Relaxed structures from a DFT study of cyclo[CH(Si)CHCHCHCH] adsorbed on Si-terminated tetragonal MoSi2(112)

They can include metastable forms and reference structures, such as a clean host or a free molecule. Learned potentials proposed many of the starting structures, and made any amorphous part.

A slab (C5H5Mo24Si61), relaxed in rev-vdW-DF2 with the first 48 atoms held:
95
Lattice="12.8556 0 0 -3.222 9.6417 0 0 0 25" pbc="T T F"
Si 3.178 3.18 6
Si 9.606 3.18 6
Si -0.039 6.394 6
Si 6.389 6.394 6
Si 3.172 9.608 6
Si 9.6 9.608 6
Si 5.609 2.397 6.673
Si 12.036 2.397 6.673
Si 2.392 5.611 6.673
Si 8.82 5.611 6.673
Si -0.825 8.825 6.673
Si 5.603 8.825 6.673
Mo 1.581 1.583 7.321
Mo 8.009 1.583 7.321
Mo 4.793 4.797 7.321
Mo 11.22 4.797 7.321
Mo 1.576 8.011 7.321
Mo 8.004 8.011 7.321
Si 3.982 0.769 7.968
Si 10.41 0.769 7.968
Si 0.765 3.983 7.968
Si 7.193 3.983 7.968
Si 3.977 7.197 7.968
Si 10.404 7.197 7.968
Si 3.196 3.199 8.641
Si 9.624 3.199 8.641
Si -0.02 6.413 8.641
Si 6.407 6.413 8.641
Si 3.191 9.627 8.641
Si 9.619 9.627 8.641
Mo 5.597 2.385 9.289
Mo 12.024 2.385 9.289
Mo 2.38 5.599 9.289
Mo 8.808 5.599 9.289
Mo -0.836 8.813 9.289
Mo 5.591 8.813 9.289
Si 1.57 1.571 9.937
Si 7.997 1.571 9.937
Si 4.781 4.785 9.937
Si 11.209 4.785 9.937
Si 1.564 7.999 9.937
Si 7.992 7.999 9.937
Si 4 0.787 10.609
Si 10.428 0.787 10.609
Si 0.784 4.001 10.609
Si 7.212 4.001 10.609
Si 3.995 7.215 10.609
Si 10.423 7.215 10.609
Mo 3.178 3.196 11.217
Mo 9.622 3.187 11.267
Mo -0.024 6.4 11.283
Mo 6.405 6.407 11.251
Mo 3.193 9.619 11.331
Mo 9.606 9.615 11.251
Si 12.037 2.4 11.841
Si 2.351 5.615 11.849
Si 8.829 5.623 11.845
Si 5.594 2.375 11.937
Si -0.819 8.825 11.873
Si 5.6 8.833 11.854
Si 4.844 4.801 12.515
Si 1.626 1.587 12.648
Si 11.244 4.779 12.743
Si 8.025 7.994 12.734
Si 7.992 1.592 12.755
Si 1.563 7.991 12.754
Mo 3.99 0.812 13.123
Mo 10.449 0.802 13.173
Mo 0.822 3.996 13.22
Mo 7.221 4.044 13.153
Mo -2.41 7.233 13.172
Mo 4.043 7.166 13.171
Si 6.436 6.34 13.85
Si -3.182 9.58 13.817
Si 9.607 3.124 13.864
Si -0.006 6.379 13.894
Si 3.23 9.402 13.981
Si 2.861 5.199 14.205
Si -0.631 2.286 14.301
Si 9.049 5.499 14.3
Si 5.883 8.655 14.308
Si 5.351 2.89 14.413
Si -0.631 8.785 14.481
Si 2.88 2.701 14.557
Si 5.112 0.885 15.458
C 2.737 2.055 16.447
C -0.607 9.231 16.402
C 3.608 0.757 16.652
C 1.304 0.206 16.793
C 1.372 1.553 16.81
H 0.542 2.221 17.048
H -0.352 8.319 16.966
H -2.817 9.259 16.988
H 3.079 2.88 17.093
H 3.938 0.73 17.706

A slab (C5H5Mo24Si61), relaxed in rev-vdW-DF2 with the first 48 atoms held:
95
Lattice="12.8556 0 0 -3.222 9.6417 0 0 0 25" pbc="T T F"
Si 3.178 3.18 6
Si 9.606 3.18 6
Si -0.039 6.394 6
Si 6.389 6.394 6
Si 3.172 9.608 6
Si 9.6 9.608 6
Si 5.609 2.397 6.673
Si 12.036 2.397 6.673
Si 2.392 5.611 6.673
Si 8.82 5.611 6.673
Si -0.825 8.825 6.673
Si 5.603 8.825 6.673
Mo 1.581 1.583 7.321
Mo 8.009 1.583 7.321
Mo 4.793 4.797 7.321
Mo 11.22 4.797 7.321
Mo 1.576 8.011 7.321
Mo 8.004 8.011 7.321
Si 3.982 0.769 7.968
Si 10.41 0.769 7.968
Si 0.765 3.983 7.968
Si 7.193 3.983 7.968
Si 3.977 7.197 7.968
Si 10.404 7.197 7.968
Si 3.196 3.199 8.641
Si 9.624 3.199 8.641
Si -0.02 6.413 8.641
Si 6.407 6.413 8.641
Si 3.191 9.627 8.641
Si 9.619 9.627 8.641
Mo 5.597 2.385 9.289
Mo 12.024 2.385 9.289
Mo 2.38 5.599 9.289
Mo 8.808 5.599 9.289
Mo -0.836 8.813 9.289
Mo 5.591 8.813 9.289
Si 1.57 1.571 9.937
Si 7.997 1.571 9.937
Si 4.781 4.785 9.937
Si 11.209 4.785 9.937
Si 1.564 7.999 9.937
Si 7.992 7.999 9.937
Si 4 0.787 10.609
Si 10.428 0.787 10.609
Si 0.784 4.001 10.609
Si 7.212 4.001 10.609
Si 3.995 7.215 10.609
Si 10.423 7.215 10.609
Mo 3.187 9.62 11.241
Mo 3.202 3.187 11.291
Mo 9.618 3.194 11.28
Mo -0.026 6.404 11.265
Mo 6.402 6.404 11.311
Mo 9.594 9.621 11.274
Si -0.834 8.83 11.848
Si 5.583 2.406 11.892
Si 12.035 2.398 11.879
Si 2.404 5.599 11.851
Si 8.819 5.611 11.878
Si 5.609 8.798 11.896
Si 7.999 1.578 12.339
Si 1.57 1.576 12.749
Si -1.567 4.862 12.68
Si 1.541 7.972 12.726
Si 7.989 8.035 12.741
Si 4.821 4.785 12.754
Mo 4.017 0.782 13.161
Mo 10.351 0.834 13.24
Mo 7.258 3.928 13.237
Mo 0.827 4.021 13.178
Mo 4.005 7.224 13.172
Mo -2.422 7.264 13.176
Si 9.791 3.358 13.847
Si 3.134 9.566 13.771
Si 3.233 3.181 13.895
Si -0.035 6.4 13.893
Si 6.386 6.408 13.924
Si 9.58 9.615 13.876
Si 2.425 5.691 14.333
Si -0.736 8.856 14.334
Si -0.656 2.377 14.395
Si 8.822 5.746 14.379
Si 8.216 1.799 14.645
Si 5.607 2.326 14.604
Si 5.535 8.83 14.613
C 7.739 1.323 16.404
C 6.194 1.566 16.449
C 4.764 9.421 16.451
C 5.656 0.195 16.641
C 3.395 8.879 16.641
H 3.189 7.81 16.719
H 1.365 9.629 16.72
H 8.293 1.88 17.173
H 5.885 2.293 17.217
H 5.489 9.116 17.222

A slab (C5H5Mo24Si61), relaxed in rev-vdW-DF2 with the first 48 atoms held:
95
Lattice="12.8556 0 0 -3.222 9.6417 0 0 0 25" pbc="T T F"
Si 3.178 3.18 6
Si 9.606 3.18 6
Si -0.039 6.394 6
Si 6.389 6.394 6
Si 3.172 9.608 6
Si 9.6 9.608 6
Si 5.609 2.397 6.673
Si 12.036 2.397 6.673
Si 2.392 5.611 6.673
Si 8.82 5.611 6.673
Si -0.825 8.825 6.673
Si 5.603 8.825 6.673
Mo 1.581 1.583 7.321
Mo 8.009 1.583 7.321
Mo 4.793 4.797 7.321
Mo 11.22 4.797 7.321
Mo 1.576 8.011 7.321
Mo 8.004 8.011 7.321
Si 3.982 0.769 7.968
Si 10.41 0.769 7.968
Si 0.765 3.983 7.968
Si 7.193 3.983 7.968
Si 3.977 7.197 7.968
Si 10.404 7.197 7.968
Si 3.196 3.199 8.641
Si 9.624 3.199 8.641
Si -0.02 6.413 8.641
Si 6.407 6.413 8.641
Si 3.191 9.627 8.641
Si 9.619 9.627 8.641
Mo 5.597 2.385 9.289
Mo 12.024 2.385 9.289
Mo 2.38 5.599 9.289
Mo 8.808 5.599 9.289
Mo -0.836 8.813 9.289
Mo 5.591 8.813 9.289
Si 1.57 1.571 9.937
Si 7.997 1.571 9.937
Si 4.781 4.785 9.937
Si 11.209 4.785 9.937
Si 1.564 7.999 9.937
Si 7.992 7.999 9.937
Si 4 0.787 10.609
Si 10.428 0.787 10.609
Si 0.784 4.001 10.609
Si 7.212 4.001 10.609
Si 3.995 7.215 10.609
Si 10.423 7.215 10.609
Mo 3.196 3.182 11.255
Mo 9.609 3.192 11.26
Mo -0.038 6.414 11.261
Mo 6.407 6.398 11.272
Mo 3.192 9.63 11.288
Mo 9.619 9.622 11.274
Si 8.839 5.601 11.826
Si -0.818 8.826 11.848
Si 5.618 2.381 11.861
Si 12.019 2.415 11.873
Si 2.389 5.602 11.855
Si 5.579 8.821 11.911
Si 8.026 1.627 12.566
Si 1.581 1.581 12.709
Si 4.751 4.769 12.682
Si 1.562 7.994 12.702
Si 8.01 8.029 12.658
Si 11.201 4.745 12.842
Mo 10.42 0.835 13.145
Mo 4.045 0.806 13.191
Mo 0.805 4.014 13.165
Mo 7.265 4.014 13.189
Mo 4.012 7.203 13.154
Mo -2.428 7.272 13.169
Si 6.36 6.261 13.839
Si 3.121 3.215 13.863
Si -0.061 6.412 13.858
Si 3.179 9.546 13.9
Si 9.583 9.628 13.884
Si 9.659 3.201 14.095
Si 5.451 2.68 14.336
Si 8.936 5.649 14.264
Si 2.329 5.782 14.34
Si -0.813 8.933 14.33
Si 6.02 8.474 14.428
Si -0.658 2.324 14.465
Si 8.468 0.924 14.957
C 9.972 3.031 16.036
C 11.44 2.583 16.27
C 9.084 1.865 16.547
H 9.744 3.981 16.55
H -0.802 3.357 16.761
C 11.322 1.321 17.059
C 10.044 0.934 17.227
H 8.229 2.188 17.16
H 12.19 0.782 17.445
H 9.723 0.033 17.753

A slab (C5H5Mo24Si61), relaxed in rev-vdW-DF2 with the first 48 atoms held:
95
Lattice="12.8556 0 0 -3.222 9.6417 0 0 0 25" pbc="T T F"
Si 3.178 3.18 6
Si 9.606 3.18 6
Si -0.039 6.394 6
Si 6.389 6.394 6
Si 3.172 9.608 6
Si 9.6 9.608 6
Si 5.609 2.397 6.673
Si 12.036 2.397 6.673
Si 2.392 5.611 6.673
Si 8.82 5.611 6.673
Si -0.825 8.825 6.673
Si 5.603 8.825 6.673
Mo 1.581 1.583 7.321
Mo 8.009 1.583 7.321
Mo 4.793 4.797 7.321
Mo 11.22 4.797 7.321
Mo 1.576 8.011 7.321
Mo 8.004 8.011 7.321
Si 3.982 0.769 7.968
Si 10.41 0.769 7.968
Si 0.765 3.983 7.968
Si 7.193 3.983 7.968
Si 3.977 7.197 7.968
Si 10.404 7.197 7.968
Si 3.196 3.199 8.641
Si 9.624 3.199 8.641
Si -0.02 6.413 8.641
Si 6.407 6.413 8.641
Si 3.191 9.627 8.641
Si 9.619 9.627 8.641
Mo 5.597 2.385 9.289
Mo 12.024 2.385 9.289
Mo 2.38 5.599 9.289
Mo 8.808 5.599 9.289
Mo -0.836 8.813 9.289
Mo 5.591 8.813 9.289
Si 1.57 1.571 9.937
Si 7.997 1.571 9.937
Si 4.781 4.785 9.937
Si 11.209 4.785 9.937
Si 1.564 7.999 9.937
Si 7.992 7.999 9.937
Si 4 0.787 10.609
Si 10.428 0.787 10.609
Si 0.784 4.001 10.609
Si 7.212 4.001 10.609
Si 3.995 7.215 10.609
Si 10.423 7.215 10.609
Mo 9.595 9.616 11.25
Mo 3.206 3.19 11.316
Mo 9.613 3.187 11.254
Mo -0.029 6.411 11.254
Mo 6.397 6.402 11.265
Mo 3.202 9.616 11.261
Si 12.045 2.383 11.823
Si 2.413 5.607 11.847
Si -0.855 8.841 11.848
Si 8.809 5.629 11.852
Si 5.61 8.822 11.851
Si 5.606 2.4 11.957
Si 8.05 1.591 12.646
Si 11.196 4.798 12.703
Si 1.557 8.016 12.676
Si 8.04 8.029 12.735
Si 1.51 1.503 12.83
Si 4.816 4.795 12.752
Mo 4.021 0.759 13.135
Mo 0.771 4.049 13.143
Mo 10.46 0.823 13.191
Mo 7.257 4.019 13.181
Mo 4.013 7.245 13.174
Mo -2.406 7.255 13.168
Si -0.079 6.419 13.847
Si 3.18 9.569 13.848
Si 9.623 3.181 13.854
Si 3.056 3.287 13.893
Si 6.44 6.362 13.856
Si 9.615 9.558 14.17
Si -0.754 2.459 14.266
Si 9.001 5.572 14.324
Si 2.257 5.866 14.317
Si 5.817 8.725 14.324
Si -0.676 8.837 14.42
Si 6.014 2.193 14.558
Si 3.873 1.747 15.42
C -2.75 9.55 16.141
C -1.217 9.279 16.227
H 9.493 8.736 16.562
C 2.648 0.948 16.769
C 0.3 1.224 16.799
H -0.994 8.429 16.894
H 12.176 1.661 17.01
C 1.477 1.815 17.104
H 1.583 2.814 17.532
H 3.292 0.763 17.646

A slab (C5H5Mo24Si61), relaxed in rev-vdW-DF2 with the first 48 atoms held:
95
Lattice="12.8556 0 0 -3.222 9.6417 0 0 0 25" pbc="T T F"
Si 3.178 3.18 6
Si 9.606 3.18 6
Si -0.039 6.394 6
Si 6.389 6.394 6
Si 3.172 9.608 6
Si 9.6 9.608 6
Si 5.609 2.397 6.673
Si 12.036 2.397 6.673
Si 2.392 5.611 6.673
Si 8.82 5.611 6.673
Si -0.825 8.825 6.673
Si 5.603 8.825 6.673
Mo 1.581 1.583 7.321
Mo 8.009 1.583 7.321
Mo 4.793 4.797 7.321
Mo 11.22 4.797 7.321
Mo 1.576 8.011 7.321
Mo 8.004 8.011 7.321
Si 3.982 0.769 7.968
Si 10.41 0.769 7.968
Si 0.765 3.983 7.968
Si 7.193 3.983 7.968
Si 3.977 7.197 7.968
Si 10.404 7.197 7.968
Si 3.196 3.199 8.641
Si 9.624 3.199 8.641
Si -0.02 6.413 8.641
Si 6.407 6.413 8.641
Si 3.191 9.627 8.641
Si 9.619 9.627 8.641
Mo 5.597 2.385 9.289
Mo 12.024 2.385 9.289
Mo 2.38 5.599 9.289
Mo 8.808 5.599 9.289
Mo -0.836 8.813 9.289
Mo 5.591 8.813 9.289
Si 1.57 1.571 9.937
Si 7.997 1.571 9.937
Si 4.781 4.785 9.937
Si 11.209 4.785 9.937
Si 1.564 7.999 9.937
Si 7.992 7.999 9.937
Si 4 0.787 10.609
Si 10.428 0.787 10.609
Si 0.784 4.001 10.609
Si 7.212 4.001 10.609
Si 3.995 7.215 10.609
Si 10.423 7.215 10.609
Mo 3.179 3.195 11.265
Mo 9.63 3.187 11.264
Mo -0.031 6.404 11.255
Mo 6.411 6.403 11.319
Mo 3.176 9.62 11.261
Mo 9.61 9.618 11.267
Si 2.396 5.606 11.848
Si -0.824 8.835 11.846
Si 5.599 2.4 11.852
Si 12.034 2.394 11.854
Si 5.621 8.822 11.851
Si 8.808 5.621 11.951
Si -1.6 4.804 12.626
Si 1.587 1.584 12.716
Si 7.973 1.593 12.7
Si 4.772 4.796 12.736
Si 1.548 8.016 12.716
Si 8.015 8.004 12.764
Mo 7.234 3.982 13.142
Mo 4.018 0.82 13.186
Mo 10.451 0.815 13.173
Mo 0.8 4.037 13.184
Mo -2.388 7.241 13.173
Mo 3.984 7.25 13.156
Si 6.334 0.014 13.863
Si 9.6 3.132 13.853
Si 3.175 3.212 13.887
Si -0.057 6.412 13.851
Si 6.266 6.539 13.93
Si 9.618 9.588 13.859
Si -0.636 2.327 14.336
Si 2.322 5.812 14.33
Si -0.761 8.882 14.32
Si 5.427 9.132 14.322
Si 5.559 2.627 14.454
Si 9.286 5.408 14.531
Si 7.171 5.022 15.411
C 5.432 2.9 16.442
H 3.237 2.36 16.584
C 4.003 3.128 16.695
H 5.865 1.981 16.868
C 6.123 4.202 16.899
C 3.801 4.426 17.198
C 5.014 5.069 17.347
H 2.828 4.862 17.422
H 6.898 4.034 17.666
H 5.149 6.095 17.69
